Relaxed point defects in Cd2ZnSe2S (Cmc21)

Each is one defect in a periodic cell, named by the atoms that it adds and removes. Nearby atoms may have rearranged, and its site needn't be the most stable one. Unless it was free, the lattice is the bulk crystal's, which may come from another functional.

One S vacancy (Cd16S7Se16Zn8, charge +2), relaxed in r2SCAN:
47
Lattice="0 -7.2011 6.7385 0 -7.2011 -6.7385 12.5692 0 0" pbc="T T T"
Zn 6.284 -8.242 -3.504
Cd 2.049 -8.463 -3.382
Cd 10.521 -8.46 -3.378
Cd 4.324 -4.804 -3.304
Cd 8.241 -4.804 -3.31
Zn 12.563 -4.724 -2.79
Se 4.349 -9.504 -2.678
Se 8.22 -9.505 -2.683
Se 2.005 -5.93 -2.634
Se 10.554 -5.931 -2.622
S 0.001 -9.731 -2.543
S 6.284 -6.169 -2.462
Zn -0.001 -9.175 -0.362
Cd 10.08 -13.452 -0.238
Cd 2.486 -13.448 -0.245
Zn 6.283 -13.303 -0.081
Cd 4.334 -9.523 -0.062
Cd 8.233 -9.524 -0.067
Zn 6.284 -6.166 -0.131
Zn 12.565 -2.537 -0.087
Cd 4.34 -2.387 0.009
Cd 8.221 -2.387 0.004
Cd 10.517 -5.952 0.071
Cd 2.048 -5.949 0.058
Se 1.987 -8.536 0.723
Se 10.58 -8.541 0.728
Se 4.359 -4.911 0.706
Se 8.206 -4.91 0.707
Se 1.971 -1.358 0.726
Se 10.589 -1.361 0.73
Se 4.356 -12.035 0.774
Se 8.21 -12.034 0.771
S 6.284 -8.235 0.917
S -0.001 -4.655 0.903
S 6.281 -1.007 0.902
Zn 6.285 -8.232 3.254
Cd 4.347 -4.835 3.337
Cd 8.227 -4.837 3.338
Zn 0.002 -4.667 3.252
Cd 2.021 -8.482 3.37
Cd 10.546 -8.477 3.375
Se 1.975 -5.899 3.998
Se 10.598 -5.896 4.007
Se 4.338 -9.468 4.099
Se 8.229 -9.469 4.095
S 12.567 -9.709 4.315
S 6.286 -6.158 4.315

One S vacancy (Cd16S7Se16Zn8, charge -2), relaxed in r2SCAN:
47
Lattice="0 -7.2011 6.7385 0 -7.2011 -6.7385 12.5692 0 0" pbc="T T T"
Cd 1.954 -8.408 -3.559
Zn 12.222 -4.791 -3.577
Zn 6.26 -8.293 -3.464
Cd 10.516 -8.48 -3.442
Cd 4.194 -4.889 -3.425
Cd 8.244 -4.883 -3.407
Se 4.263 -9.511 -2.698
Se 1.821 -5.884 -2.736
S 12.567 -9.759 -2.622
Se 8.206 -9.539 -2.606
S 6.216 -6.169 -2.459
S 12.527 -2.679 -2.473
Se 10.415 -6.041 -2.393
Zn 0.37 -10.184 -0.302
Cd 1.61 -12.507 -0.168
Zn 6.322 -13.313 -0.084
Zn 6.289 -6.092 -0.094
Cd 1.955 -5.964 -0.066
Zn 12.544 -2.485 -0.101
Cd 4.337 -9.568 -0.004
Cd 8.365 -2.311 0.036
Cd 4.184 -2.225 -0.01
Cd 8.387 -9.588 0.081
Cd 10.539 -6.174 0.212
Se 1.887 -1.029 0.538
Se 4.291 -4.835 0.637
Se 8.354 -12.164 0.688
Se 4.29 -12.133 0.659
Se 1.99 -8.52 0.659
Se 10.634 -1.125 0.661
Cd 11.242 -12.646 0.821
Se 10.829 -8.771 0.756
Se 8.249 -4.885 0.804
S 6.337 -8.223 0.902
S 12.524 -4.645 0.85
S 6.284 -1.046 0.913
Zn 12.53 -4.712 3.195
Cd 1.93 -8.547 3.333
Zn 6.287 -8.271 3.266
Cd 4.272 -4.877 3.306
Cd 10.609 -8.4 3.412
Cd 8.398 -4.919 3.486
Se 1.961 -5.979 3.921
Se 4.315 -9.528 4.054
Se 8.245 -9.519 4.095
S 6.277 -6.162 4.278
Se 10.694 -5.909 4.31

One S vacancy (Cd16S7Se16Zn8, charge -1, atomic moments summing to 0.5 μB), relaxed in r2SCAN:
47
Lattice="0 -7.2011 6.7385 0 -7.2011 -6.7385 12.5692 0 0" pbc="T T T"
Cd 1.966 -8.463 -3.511
Zn 6.274 -8.271 -3.476
Zn 12.344 -4.78 -3.5
Cd 10.544 -8.534 -3.427
Cd 4.226 -4.862 -3.432
Cd 8.225 -4.843 -3.413
Se 4.291 -9.501 -2.685
Se 1.862 -5.91 -2.738
S 0.008 -9.815 -2.556
Se 8.215 -9.531 -2.624
S 6.232 -6.153 -2.465
Se 10.465 -6.016 -2.541
S 12.54 -2.656 -2.482
Zn 0.162 -10.089 -0.21
Zn 6.31 -13.313 -0.094
Zn 6.284 -6.082 -0.098
Cd 1.954 -6.011 -0.059
Zn 12.557 -2.495 -0.098
Cd 1.569 -12.66 -0.046
Cd 4.336 -9.564 -0.003
Cd 4.207 -2.252 -0.003
Cd 8.368 -2.278 0.028
Cd 8.341 -9.589 0.054
Cd 10.555 -6.104 0.096
Cd 11.212 -12.696 0.598
Se 1.897 -1.068 0.583
Se 8.377 -12.156 0.688
Se 4.248 -12.127 0.654
Se 10.766 -8.706 0.739
Se 1.95 -8.592 0.679
Se 4.272 -4.861 0.661
Se 10.665 -1.117 0.678
Se 8.268 -4.873 0.76
S 6.325 -8.215 0.897
S 12.544 -4.653 0.858
S 6.288 -1.034 0.908
Zn 12.528 -4.754 3.204
Zn 6.288 -8.257 3.26
Cd 4.272 -4.868 3.334
Cd 1.956 -8.506 3.357
Cd 10.602 -8.394 3.408
Cd 8.386 -4.909 3.443
Se 1.957 -5.948 4.018
Se 4.322 -9.515 4.063
Se 8.251 -9.496 4.091
S 6.287 -6.152 4.277
Se 10.669 -5.91 4.309

One Se vacancy (Cd16S8Se15Zn8, charge +2), relaxed in r2SCAN:
47
Lattice="0 -7.2011 6.7385 0 -7.2011 -6.7385 12.5692 0 0" pbc="T T T"
Zn 12.105 -4.396 -3.656
Cd 2.031 -9.043 -3.54
Zn 6.338 -8.264 -3.533
Cd 4.82 -4.59 -3.531
Cd 10.532 -8.493 -3.45
Cd 8.373 -4.909 -3.335
Se 4.385 -9.499 -2.643
Se 8.241 -9.5 -2.642
Se 10.698 -5.973 -2.605
S 12.51 -9.775 -2.449
S 6.336 -6.201 -2.438
Zn 6.307 -13.34 -0.114
Zn 12.509 -9.711 -0.112
Zn 6.314 -6.155 -0.086
Zn 12.539 -2.523 -0.106
Cd 10.511 -13.153 -0.019
Cd 1.978 -13.13 -0.022
Cd 8.28 -9.552 0.006
Cd 4.324 -9.54 0.007
Cd 4.301 -2.312 0.002
Cd 8.265 -2.347 -0.032
Cd 10.537 -5.951 0.062
Se 1.958 -8.525 0.638
Cd 2.022 -5.949 0.648
Se 4.307 -12.107 0.697
Se 10.596 -8.493 0.735
Se 4.356 -4.864 0.691
Se 8.227 -4.878 0.71
Se 1.943 -1.276 0.677
Se 10.593 -1.293 0.671
Se 8.223 -12.088 0.754
S 12.54 -11.83 0.874
S 6.288 -8.238 0.919
S 12.526 -4.605 0.936
S 6.29 -1.028 0.893
Cd 1.976 -8.467 3.3
Zn 6.312 -8.242 3.256
Zn 12.494 -4.688 3.298
Cd 10.528 -8.438 3.386
Cd 4.373 -4.864 3.379
Cd 8.276 -4.825 3.352
Se 1.969 -5.893 4.038
Se 8.226 -9.55 4.063
Se 4.306 -9.443 4.092
Se 10.576 -5.915 4.088
S 0.012 -9.753 4.28
S 6.324 -6.17 4.292

One Se vacancy (Cd16S8Se15Zn8, charge -2), loosely relaxed in r2SCAN:
47
Lattice="0 -7.2011 6.7385 0 -7.2011 -6.7385 12.5692 0 0" pbc="T T T"
Zn 6.308 -8.301 -3.466
Cd 2.537 -7.508 -3.411
Cd 4.115 -5.241 -3.393
Cd 8.233 -4.833 -3.421
Cd 10.682 -8.534 -3.252
Zn 0.138 -4.902 -3.046
Se 4.335 -9.53 -2.757
Se 8.282 -9.565 -2.663
Se 10.485 -5.954 -2.595
S 0.188 -9.672 -2.389
S 6.371 -6.219 -2.434
S 0.062 -2.583 -2.382
Cd 1.387 -6.023 -0.985
Zn 6.238 -13.346 -0.16
Cd 4.225 -9.462 -0.118
Zn 6.2 -6.112 -0.091
Cd 2.063 -13.135 0.01
Zn 0.114 -9.78 -0.039
Cd 8.286 -9.531 -0.004
Zn 0.007 -2.519 -0.014
Cd 4.236 -2.442 -0.019
Cd 8.282 -2.334 0.028
Cd 10.697 -13.088 0.145
Cd 10.529 -5.931 0.076
Se 4.113 -5.022 0.525
Se 1.95 -8.29 0.618
Se 8.25 -12.11 0.659
Se 4.376 -11.996 0.654
Se 10.638 -8.53 0.769
Se 8.178 -4.891 0.771
Se 1.97 -1.265 0.805
Se 10.601 -1.266 0.795
S 6.27 -8.254 0.9
S 6.242 -1.046 0.883
S 12.526 -4.619 0.974
S 0.126 -11.849 1.185
Cd 4.226 -4.867 3.174
Cd 2.043 -8.461 3.31
Zn 6.207 -8.359 3.252
Zn 0.041 -4.544 3.317
Cd 10.646 -8.471 3.431
Cd 8.29 -4.941 3.441
Se 4.289 -9.723 4.018
Se 8.25 -9.49 4.092
Se 1.955 -5.918 4.095
S 6.206 -6.22 4.218
Se 10.666 -5.897 4.191

One Se vacancy (Cd16S8Se15Zn8, charge -1, atomic moments summing to 0.5 μB), relaxed in r2SCAN:
47
Lattice="0 -7.2011 6.7385 0 -7.2011 -6.7385 12.5692 0 0" pbc="T T T"
Zn 12.158 -4.395 -3.633
Cd 10.663 -8.512 -3.388
Zn 6.307 -8.3 -3.439
Cd 8.203 -4.864 -3.372
Cd 3.839 -5.311 -3.158
Cd 2.215 -7.78 -3.087
Se 4.327 -9.514 -2.653
Se 8.302 -9.526 -2.654
Se 10.602 -5.918 -2.65
S 0.219 -9.614 -2.525
S 6.258 -6.195 -2.433
Cd 2.082 -6.052 -0.644
Zn 0.072 -9.701 -0.184
Zn 6.214 -13.36 -0.073
Cd 10.562 -13.157 -0.056
Zn 6.274 -6.16 -0.083
Cd 2.063 -13.175 0.009
Cd 4.284 -9.632 0.008
Cd 8.277 -9.54 0.018
Zn 0.068 -2.537 -0.03
Cd 8.262 -2.379 0.005
Cd 4.209 -2.347 0.041
Cd 10.658 -5.905 0.052
Se 8.224 -12.117 0.697
Se 1.99 -8.457 0.694
Se 10.643 -8.499 0.692
Se 4.263 -4.949 0.665
Se 8.264 -4.932 0.732
Se 10.616 -1.311 0.688
S 0.182 -4.69 0.81
Se 4.317 -12.121 0.877
S 12.566 -11.815 0.876
Se 1.947 -1.236 0.924
S 6.271 -1.074 0.929
S 6.264 -8.27 0.954
Zn 0.14 -4.544 3.167
Cd 2.102 -8.468 3.329
Zn 6.202 -8.376 3.311
Cd 4.242 -4.856 3.324
Cd 10.601 -8.36 3.365
Cd 8.234 -4.906 3.403
Se 10.68 -5.793 4.028
Se 4.284 -9.754 4.113
Se 8.273 -9.499 4.077
Se 1.951 -5.927 4.109
S 0.041 -9.722 4.305
S 6.212 -6.227 4.296

One interstitial S atom (Cd16S9Se16Zn8, charge -2), loosely relaxed in r2SCAN:
49
Lattice="0 -7.2011 6.7385 0 -7.2011 -6.7385 12.5692 0 0" pbc="T T T"
S 0.018 -6.912 -4.786
Cd 1.937 -8.295 -3.564
Cd 10.674 -8.304 -3.576
Zn 0.013 -4.846 -3.64
Zn 6.305 -8.35 -3.455
Cd 4.364 -4.857 -3.404
Cd 8.259 -4.858 -3.416
Se 4.269 -9.468 -2.664
Se 8.345 -9.471 -2.678
S 0.021 -9.7 -2.51
S 6.311 -6.215 -2.469
Se 2.126 -5.786 -2.479
Se 10.486 -5.793 -2.47
S 0.026 -2.679 -2.483
Zn 0.01 -9.358 -0.225
Zn 6.304 -13.35 -0.084
Zn 6.294 -6.26 -0.129
Zn 0.021 -2.572 -0.123
Cd 4.488 -2.503 -0.132
Cd 8.115 -2.522 -0.13
Cd 4.212 -9.595 -0.011
Cd 8.393 -9.589 -0.022
Cd 2.095 -5.785 0.118
Cd 10.527 -5.788 0.123
Cd 1.793 -13.212 0.186
Cd 10.815 -13.221 0.181
Se 2.193 -1.564 0.494
Se 10.407 -1.572 0.481
Se 4.279 -12.159 0.684
Se 8.327 -12.156 0.673
S 0.016 -11.343 0.774
S 6.302 -8.354 0.84
Se 2.021 -8.331 0.762
Se 10.578 -8.332 0.777
Se 8.133 -4.969 0.829
Se 4.476 -4.946 0.836
S 6.308 -1.05 0.923
S 0.025 -4.629 1.025
Zn 6.3 -8.211 3.175
Cd 1.969 -8.485 3.431
Cd 10.638 -8.495 3.45
Zn 0.023 -4.661 3.384
Cd 4.264 -4.835 3.485
Cd 8.348 -4.844 3.477
Se 4.392 -9.493 3.97
Se 8.207 -9.496 3.97
Se 1.961 -5.938 4.207
Se 10.653 -5.94 4.204
S 6.305 -6.157 4.299

One interstitial S atom (Cd16S9Se16Zn8, charge -1, atomic moments summing to 0.7 μB), loosely relaxed in r2SCAN:
49
Lattice="0 -7.2011 6.7385 0 -7.2011 -6.7385 12.5692 0 0" pbc="T T T"
S 12.455 -7.051 -4.776
Cd 1.93 -8.424 -3.565
Zn 12.494 -4.79 -3.589
Zn 6.288 -8.299 -3.454
Cd 10.618 -8.333 -3.378
Cd 4.308 -4.875 -3.438
Cd 8.222 -4.823 -3.384
Se 4.286 -9.479 -2.679
Se 8.299 -9.472 -2.661
Se 2.01 -5.86 -2.621
S 0.014 -9.751 -2.453
S 6.273 -6.181 -2.455
Se 10.465 -5.762 -2.45
Zn 0.062 -9.435 -0.16
Zn 6.289 -13.332 -0.104
Zn 6.302 -6.219 -0.111
Zn 0.106 -2.587 -0.145
Cd 4.531 -2.485 -0.137
Cd 8.186 -2.43 -0.074
Cd 4.275 -9.587 -0.026
Cd 8.39 -9.566 -0.005
Cd 2.055 -5.842 0.017
Cd 1.823 -13.25 0.135
Cd 10.732 -13.133 0.124
Cd 10.543 -5.809 0.151
Se 2.234 -1.524 0.5
Se 10.554 -1.49 0.555
Se 4.273 -12.15 0.66
Se 8.294 -12.128 0.7
Se 2.057 -8.363 0.74
S 0.039 -11.455 0.823
Se 10.617 -8.367 0.768
Se 4.417 -4.948 0.769
Se 8.163 -4.903 0.81
S 6.328 -8.316 0.863
S 6.332 -1.023 0.927
S 0.052 -4.629 1
Zn 6.318 -8.216 3.2
Cd 2.013 -8.479 3.404
Cd 10.648 -8.475 3.434
Cd 4.259 -4.838 3.427
Zn 0.027 -4.677 3.363
Cd 8.324 -4.84 3.459
Se 4.405 -9.524 3.97
Se 8.245 -9.466 4.031
S 0.046 -9.85 4.247
Se 1.964 -5.942 4.173
Se 10.637 -5.925 4.173
S 6.289 -6.149 4.285

One interstitial Se atom (Cd16S8Se17Zn8, charge -2), loosely relaxed in r2SCAN:
49
Lattice="0 -7.2011 6.7385 0 -7.2011 -6.7385 12.5692 0 0" pbc="T T T"
S 6.298 -7.7 -5.94
Zn 6.284 -8.366 -3.605
Zn 0.001 -4.628 -3.541
Cd 1.969 -8.477 -3.378
Cd 10.625 -8.475 -3.372
Cd 4.324 -4.898 -3.257
Cd 8.24 -4.894 -3.282
Se 10.66 -5.907 -2.754
Se 1.902 -5.913 -2.748
Se 8.384 -9.394 -2.452
S 0.01 -9.826 -2.438
Se 4.195 -9.396 -2.431
S 6.29 -6.253 -2.423
S 0.003 -2.581 -2.407
Zn 6.293 -12.92 -0.194
Zn -0.001 -9.889 -0.102
Cd 1.788 -6.165 -0.113
Zn 6.28 -6.154 -0.05
Cd 10.771 -6.13 -0.122
Zn 0.006 -2.573 -0.056
Cd 2.106 -13.186 0.023
Cd 10.474 -13.202 0.032
Cd 8.367 -9.358 0.142
Cd 4.23 -9.371 0.159
Cd 4.479 -2.381 0.173
Cd 8.09 -2.381 0.171
Se 4.058 -5.201 0.5
Se 8.499 -5.186 0.513
Se 2.016 -1.355 0.706
Se 10.56 -1.367 0.712
Se 4.279 -11.918 0.812
Se 8.306 -11.903 0.792
S 0.001 -11.975 0.869
Se 1.826 -8.597 0.863
Se 10.761 -8.564 0.859
S 0.005 -4.668 0.954
S 6.296 -8.224 1.069
Se 6.271 -3.334 1.94
Cd 4.311 -4.746 3.207
Cd 8.261 -4.74 3.213
Zn 0.002 -4.751 3.31
Zn 6.293 -8.243 3.425
Cd 2.036 -8.465 3.503
Cd 10.544 -8.458 3.501
Se 2.021 -5.897 4.104
Se 10.557 -5.893 4.116
Se 4.349 -9.536 4.22
Se 8.233 -9.538 4.215
S 6.29 -6.089 4.266

One interstitial Se atom (Cd16S8Se17Zn8, charge -1, atomic moments summing to 0.7 μB), loosely relaxed in r2SCAN:
49
Lattice="0 -7.2011 6.7385 0 -7.2011 -6.7385 12.5692 0 0" pbc="T T T"
S 6.417 -7.79 -5.857
Zn 6.212 -8.366 -3.554
Zn 0.002 -4.647 -3.51
Cd 10.578 -8.494 -3.402
Cd 1.98 -8.473 -3.326
Cd 8.299 -4.889 -3.347
Cd 4.355 -4.891 -3.188
Se 1.931 -5.898 -2.705
Se 10.664 -5.944 -2.714
Se 8.264 -9.487 -2.629
S 12.551 -9.8 -2.438
Se 4.225 -9.374 -2.36
S 6.361 -6.239 -2.447
S 12.564 -2.582 -2.415
Zn 6.371 -12.974 -0.123
Zn 12.564 -9.84 -0.101
Zn 6.363 -6.228 -0.096
Cd 1.756 -6.142 -0.087
Cd 10.738 -6.029 -0.074
Zn 12.565 -2.553 -0.074
Cd 10.567 -13.219 -0.008
Cd 8.384 -9.432 0.006
Cd 2.126 -13.108 0.084
Cd 8.118 -2.372 0.101
Cd 4.35 -2.148 0.07
Cd 4.288 -9.361 0.238
Se 4.161 -5.397 0.542
Se 8.452 -5.047 0.57
Se 8.387 -11.934 0.744
Se 10.569 -1.359 0.698
Se 10.717 -8.515 0.779
Se 1.949 -1.279 0.752
S 0.01 -11.921 0.895
Se 4.357 -11.945 0.86
Se 1.855 -8.58 0.861
S 0.031 -4.63 0.968
S 6.411 -8.26 1.058
Se 5.844 -3.468 1.742
Cd 8.223 -4.814 3.221
Zn 12.552 -4.721 3.319
Cd 10.556 -8.462 3.436
Zn 6.348 -8.234 3.405
Cd 4.228 -4.794 3.396
Cd 2.016 -8.459 3.498
Se 10.56 -5.905 4.085
Se 4.36 -9.5 4.176
Se 8.259 -9.549 4.173
Se 1.965 -5.905 4.161
S 6.288 -6.1 4.317

One interstitial Cd atom (Cd17S8Se16Zn8, charge +2), relaxed in r2SCAN:
49
Lattice="0 -7.2011 6.7385 0 -7.2011 -6.7385 12.5692 0 0" pbc="T T T"
Zn 0.001 -4.697 -3.461
Cd 1.992 -8.462 -3.381
Cd 10.583 -8.461 -3.381
Zn 6.284 -8.072 -3.446
Cd 4.253 -4.826 -3.433
Cd 8.318 -4.829 -3.438
Se 4.373 -9.55 -2.726
Se 8.199 -9.551 -2.732
Se 1.983 -5.919 -2.656
Se 10.589 -5.918 -2.652
S 0.002 -9.765 -2.469
S 6.286 -6.048 -2.464
Zn 6.286 -13.285 -0.172
Cd 4.17 -2.234 -0.16
Cd 8.395 -2.238 -0.168
Zn 0 -9.74 -0.129
Zn 6.284 -6.149 -0.14
Zn 0.001 -2.529 -0.145
Cd 1.951 -13.136 0.018
Cd 10.62 -13.139 0.023
Cd 4.304 -9.576 -0.025
Cd 8.268 -9.572 -0.029
Cd 1.929 -5.967 -0.026
Cd 10.648 -5.966 -0.021
Se 1.982 -8.5 0.645
Se 4.319 -12.123 0.658
Se 8.251 -12.119 0.653
Se 10.589 -8.5 0.651
Se 4.347 -4.834 0.728
Se 8.227 -4.836 0.721
Se 1.921 -1.276 0.717
Se 10.646 -1.281 0.717
S 6.285 -8.233 0.842
S 0.001 -11.808 0.937
S 0.005 -4.613 0.9
S 6.284 -1.056 0.88
Cd 6.291 -3.472 2.104
Zn 6.286 -8.262 3.18
Zn 0.002 -4.627 3.23
Cd 1.961 -8.52 3.289
Cd 10.615 -8.518 3.294
Cd 4.098 -5.032 3.485
Cd 8.476 -5.035 3.481
Se 4.326 -9.481 3.985
Se 8.246 -9.482 3.976
Se 1.835 -5.998 4.103
Se 10.738 -5.996 4.108
S 6.287 -6.16 4.22
S 0.004 -9.8 4.267

S in place of one Cd atom (Cd15S9Se16Zn8, charge +2), relaxed in r2SCAN:
48
Lattice="0 -7.2011 6.7385 0 -7.2011 -6.7385 12.5692 0 0" pbc="T T T"
Zn 6.307 -8.286 -3.46
Zn 12.476 -4.621 -3.529
Cd 2.013 -8.364 -3.384
Cd 4.248 -4.952 -3.386
Cd 10.556 -8.411 -3.313
Cd 8.262 -4.866 -3.336
Se 4.289 -9.506 -2.688
Se 8.248 -9.526 -2.659
Se 1.891 -5.855 -2.691
Se 10.595 -5.875 -2.615
S 6.249 -6.187 -2.465
S 0.052 -9.684 -2.444
Zn 6.393 -13.461 -0.187
S 2.219 -13.312 -0.054
Zn 12.526 -9.701 -0.077
Zn 6.261 -6.159 -0.113
Cd 1.983 -5.946 -0.054
Cd 4.48 -2.459 -0.087
Zn 12.417 -2.528 -0.149
Cd 10.492 -13.088 0.046
Cd 4.186 -9.463 -0.049
Cd 8.288 -9.517 -0.019
Cd 10.596 -5.873 0.031
Cd 8.327 -2.372 -0.004
Se 4.293 -12.245 0.58
Se 2.103 -1.16 0.557
Se 8.131 -12.056 0.744
Se 10.596 -8.428 0.696
Se 8.22 -4.913 0.7
Se 1.91 -8.452 0.79
Se 4.285 -4.933 0.773
Se 10.609 -1.245 0.764
S 12.438 -11.763 0.914
S 6.234 -8.281 0.87
S 6.32 -1.074 0.925
S 0.084 -4.55 0.984
Zn 6.341 -8.31 3.199
Cd 10.557 -8.455 3.328
Cd 8.315 -4.854 3.337
Zn 12.344 -4.497 3.287
Cd 2.046 -8.605 3.422
Cd 4.42 -4.843 3.409
Se 4.393 -9.594 4.017
Se 8.265 -9.516 4.088
Se 10.623 -5.918 4.121
S 6.342 -6.227 4.239
S 12.547 -9.747 4.295
Se 2.084 -6.006 4.427

S in place of one Zn atom (Cd16S9Se16Zn7, charge +2), loosely relaxed in r2SCAN:
48
Lattice="0 -7.2011 6.7385 0 -7.2011 -6.7385 12.5692 0 0" pbc="T T T"
Zn 6.284 -8.246 -3.503
Cd 1.99 -8.512 -3.45
Cd 10.558 -8.475 -3.434
Cd 4.377 -4.776 -3.441
Cd 8.219 -4.801 -3.422
S 0.016 -4.627 -3.247
Se 4.311 -9.452 -2.66
Se 8.248 -9.458 -2.655
S 12.556 -9.746 -2.542
S 6.279 -6.156 -2.47
Se 10.644 -5.866 -2.493
Se 1.888 -5.832 -2.531
S 0.022 -2.736 -2.352
Zn 12.568 -9.756 -0.218
Zn 6.284 -13.347 -0.123
Cd 2.02 -13.136 -0.108
Cd 10.547 -13.133 -0.076
Zn 6.284 -6.157 -0.123
Cd 4.311 -9.561 -0.007
Cd 8.253 -9.561 -0.001
Cd 8.257 -2.351 0.017
Cd 4.311 -2.347 0.021
Zn 12.566 -2.546 0.136
Cd 2.028 -5.957 0.229
Cd 10.52 -5.988 0.24
S 0.009 -11.863 0.641
Se 1.945 -8.54 0.649
Se 4.317 -12.113 0.691
Se 8.242 -12.11 0.7
Se 10.621 -8.565 0.684
Se 4.355 -4.887 0.706
Se 8.204 -4.887 0.713
Se 1.975 -1.268 0.666
Se 10.589 -1.271 0.674
S 6.279 -8.237 0.907
S 6.284 -1.027 0.907
S 12.555 -4.672 0.96
Zn 6.286 -8.221 3.241
Cd 2.104 -8.469 3.259
Cd 10.467 -8.47 3.293
Zn 12.564 -4.69 3.302
Cd 4.301 -4.821 3.364
Cd 8.267 -4.822 3.367
Se 1.966 -5.956 3.992
Se 10.601 -5.952 4.021
Se 4.346 -9.494 4.106
Se 8.214 -9.506 4.103
S 6.281 -6.14 4.275

Se in place of one Cd atom (Cd15S8Se17Zn8, charge +2), relaxed in r2SCAN:
48
Lattice="0 -7.2011 6.7385 0 -7.2011 -6.7385 12.5692 0 0" pbc="T T T"
Zn 6.309 -8.267 -3.469
Zn 12.508 -4.662 -3.494
Cd 2.012 -8.404 -3.377
Cd 4.275 -4.899 -3.365
Cd 10.557 -8.44 -3.33
Cd 8.279 -4.856 -3.335
Se 4.307 -9.493 -2.676
Se 8.241 -9.52 -2.664
Se 1.924 -5.873 -2.692
Se 10.604 -5.902 -2.629
S 0.041 -9.714 -2.454
S 6.266 -6.172 -2.467
Zn 6.391 -13.434 -0.181
Zn 12.563 -9.673 -0.112
Zn 6.284 -6.147 -0.117
Zn 12.434 -2.557 -0.13
Cd 4.428 -2.425 -0.056
Se 2.079 -13.201 -0.004
Cd 10.475 -13.143 0.008
Cd 8.284 -9.528 -0.028
Cd 4.222 -9.44 -0.038
Cd 1.995 -5.932 -0.044
Cd 10.611 -5.921 0.028
Cd 8.3 -2.375 -0.006
Se 4.319 -12.152 0.617
Se 2.014 -1.255 0.606
Se 8.167 -12.062 0.745
Se 10.608 -8.481 0.707
Se 8.247 -4.919 0.691
Se 1.927 -8.452 0.781
Se 4.306 -4.92 0.761
Se 10.597 -1.273 0.752
S 12.482 -11.793 0.886
S 6.262 -8.26 0.88
S 6.304 -1.053 0.918
S 0.068 -4.595 0.987
Zn 6.33 -8.287 3.208
Cd 10.554 -8.463 3.345
Cd 8.307 -4.847 3.329
Zn 12.445 -4.585 3.324
Cd 2.017 -8.592 3.421
Cd 4.406 -4.822 3.398
Se 4.372 -9.546 4.045
Se 8.25 -9.509 4.085
Se 10.611 -5.923 4.104
S 6.329 -6.201 4.247
S 12.541 -9.772 4.294
Se 2.008 -5.944 4.28

Cd in place of one S atom (Cd17S7Se16Zn8, charge +4), relaxed in r2SCAN:
48
Lattice="0 -7.2011 6.7385 0 -7.2011 -6.7385 12.5692 0 0" pbc="T T T"
Zn 6.277 -8.329 -3.568
Cd 10.582 -8.425 -3.478
Cd 2.123 -8.508 -3.428
Cd 4.236 -4.793 -3.351
Cd 7.891 -4.884 -3.112
Se 8.286 -9.459 -2.77
Se 4.382 -9.584 -2.704
Se 10.538 -5.82 -2.738
Zn 0.112 -4.718 -2.72
S 0.024 -9.679 -2.594
Se 2.022 -6 -2.598
S 6.073 -6.31 -2.433
Zn 0.098 -9.208 -0.409
Cd 10.063 -13.474 -0.251
Cd 2.5 -13.44 -0.251
Cd 8.177 -9.487 -0.2
Zn 6.218 -13.427 -0.131
Cd 4.355 -9.57 -0.103
Zn 6.206 -6.247 -0.113
Zn 0.073 -2.538 -0.121
Cd 8.29 -2.452 -0.009
Cd 4.36 -2.433 -0.002
Cd 2.118 -6.015 0.084
Cd 10.558 -5.806 0.059
Se 8.194 -4.993 0.628
Se 2.034 -8.592 0.732
Se 10.637 -8.645 0.747
Se 4.382 -4.928 0.743
Se 2.017 -1.367 0.695
Se 10.634 -1.382 0.653
Se 4.417 -12.069 0.754
Se 8.218 -12.011 0.828
S 6.295 -8.292 0.922
S 0.061 -4.666 0.869
S 6.349 -1.08 0.854
Cd 10.211 -10.848 2.27
Zn 6.346 -8.25 3.237
Zn 0.091 -4.612 3.224
Cd 8.191 -4.787 3.261
Cd 2.125 -8.489 3.367
Cd 4.358 -4.912 3.362
Cd 10.701 -8.134 3.486
Se 8.377 -9.489 4.023
Se 1.975 -5.922 3.995
Se 10.599 -5.656 4.048
Se 4.429 -9.493 4.098
S 0.03 -9.684 4.264
S 6.364 -6.188 4.301

Cd in place of one S atom (Cd17S7Se16Zn8, charge -2), loosely relaxed in r2SCAN:
48
Lattice="0 -7.2011 6.7385 0 -7.2011 -6.7385 12.5692 0 0" pbc="T T T"
Cd 10.524 -8.353 -3.516
Zn 6.299 -8.307 -3.46
Cd 2.056 -8.353 -3.4
Cd 4.202 -4.956 -3.374
Cd 8.301 -4.876 -3.369
Zn 0.009 -4.667 -3.186
S 12.545 -9.703 -2.719
Se 4.341 -9.538 -2.621
Se 8.271 -9.511 -2.623
S 6.292 -6.189 -2.466
Se 10.569 -5.91 -2.51
Se 1.989 -5.97 -2.315
S 12.55 -2.508 -2.24
Zn 11.931 -9.988 -0.501
Cd 1.985 -13.195 -0.352
Cd 10.861 -12.378 -0.19
Zn 6.284 -6.148 -0.124
Zn 6.362 -13.362 -0.05
Cd 4.345 -2.433 -0.027
Cd 8.442 -2.202 0.025
Cd 4.192 -9.652 0.051
Cd 8.209 -9.58 0.07
Cd 10.457 -5.872 0.117
Zn 12.554 -2.369 0.073
Cd 1.951 -6.185 0.34
Se 1.716 -8.875 0.617
Se 10.66 -0.913 0.624
Se 4.417 -12.188 0.723
Se 8.308 -12.135 0.729
Se 10.489 -8.405 0.744
Se 4.333 -4.964 0.708
Se 8.147 -4.766 0.726
Se 2.098 -1.317 0.713
S 12.524 -4.588 0.839
S 6.199 -8.248 0.915
S 6.321 -1.085 0.924
Cd 0.594 -11.616 1.184
Zn 12.526 -4.665 3.158
Cd 1.931 -8.658 3.256
Zn 6.274 -8.279 3.262
Cd 10.603 -8.552 3.394
Cd 4.351 -4.865 3.353
Cd 8.299 -4.86 3.372
Se 1.986 -6.026 3.677
Se 4.32 -9.561 4.045
Se 10.61 -5.963 3.969
Se 8.226 -9.525 4.098
S 6.316 -6.193 4.315
